Relaxed structures: Immm V3B4(001) on F-43m BN(110)

6 cells of V3B4(001) on 6 of BN(110), with [010] along [1-1-1]; the film is strained by +3.5% and −0.6% in the plane and −0.5% along its normal. The learned potential PET-MAD placed the film on the substrate, for up to three pairs of terminations. DFT then relaxed up to 6 Å on each side of the interface, with the rest of the substrate held and the rest of the film rigid, and the same atoms of each slab alone.

The strained slab of Immm V3B4(001) alone (48 B and 36 V atoms), relaxed in r2SCAN+rVV10:
84
Lattice="5.1061 3.6106 0 -5.1061 7.2211 0 0 0 25.6" pbc="T T F"
V 0.801 2.548 7.19
V 3.354 4.353 7.19
V -0.901 4.955 7.19
V 1.652 6.76 7.19
V -2.603 7.362 7.19
V -0.05 9.167 7.19
B 0.375 0.441 7.711
B 2.928 2.247 7.711
B -1.327 2.848 7.711
B 1.226 4.654 7.711
B -3.029 5.255 7.711
B -0.476 7.061 7.711
B -0.476 1.645 8.652
B 2.077 3.45 8.652
B -2.178 4.052 8.652
B 0.375 5.857 8.652
B -3.88 6.459 8.652
B -1.327 8.264 8.652
V 1.652 1.344 9.553
V 4.205 3.149 9.553
V -0.05 3.751 9.553
V 2.503 5.556 9.553
V -1.752 6.158 9.553
V 0.801 7.964 9.553
B -0.476 1.645 10.395
B 2.077 3.45 10.395
B -2.178 4.052 10.395
B 0.375 5.857 10.395
B -3.88 6.459 10.395
B -1.327 8.264 10.395
B 0.375 0.442 11.332
B 2.928 2.247 11.332
B -1.327 2.849 11.332
B 1.226 4.654 11.332
B -3.029 5.256 11.332
B -0.476 7.061 11.332
V 0.801 2.548 11.97
V 3.354 4.353 11.97
V -0.901 4.955 11.97
V 1.652 6.76 11.97
V -2.603 7.362 11.97
V -0.05 9.167 11.97
V 0.374 0.441 13.625
V 2.927 2.247 13.625
V -1.328 2.848 13.625
V 1.225 4.654 13.625
V -3.03 5.255 13.625
V -0.477 7.061 13.625
B 0.8 2.546 14.268
B 3.353 4.352 14.268
B -0.902 4.953 14.268
B 1.651 6.759 14.268
B -2.604 7.361 14.268
B -0.051 9.166 14.268
B 1.651 1.343 15.201
B 4.204 3.148 15.201
B -0.051 3.75 15.201
B 2.502 5.555 15.201
B -1.753 6.157 15.201
B 0.8 7.962 15.201
V -0.476 1.643 16.033
V 2.077 3.449 16.033
V -2.178 4.05 16.033
V 0.375 5.856 16.033
V -3.88 6.457 16.033
V -1.327 8.263 16.033
B 1.651 1.342 16.923
B 4.204 3.147 16.923
B -0.051 3.749 16.923
B 2.502 5.554 16.923
B -1.753 6.156 16.923
B 0.8 7.961 16.923
B 0.799 2.543 17.897
B 3.352 4.348 17.897
B -0.903 4.95 17.897
B 1.65 6.755 17.897
B -2.605 7.357 17.897
B -0.052 9.162 17.897
V 0.374 0.439 18.378
V 2.927 2.244 18.378
V -1.328 2.846 18.378
V 1.225 4.651 18.378
V -3.03 5.253 18.378
V -0.477 7.058 18.378
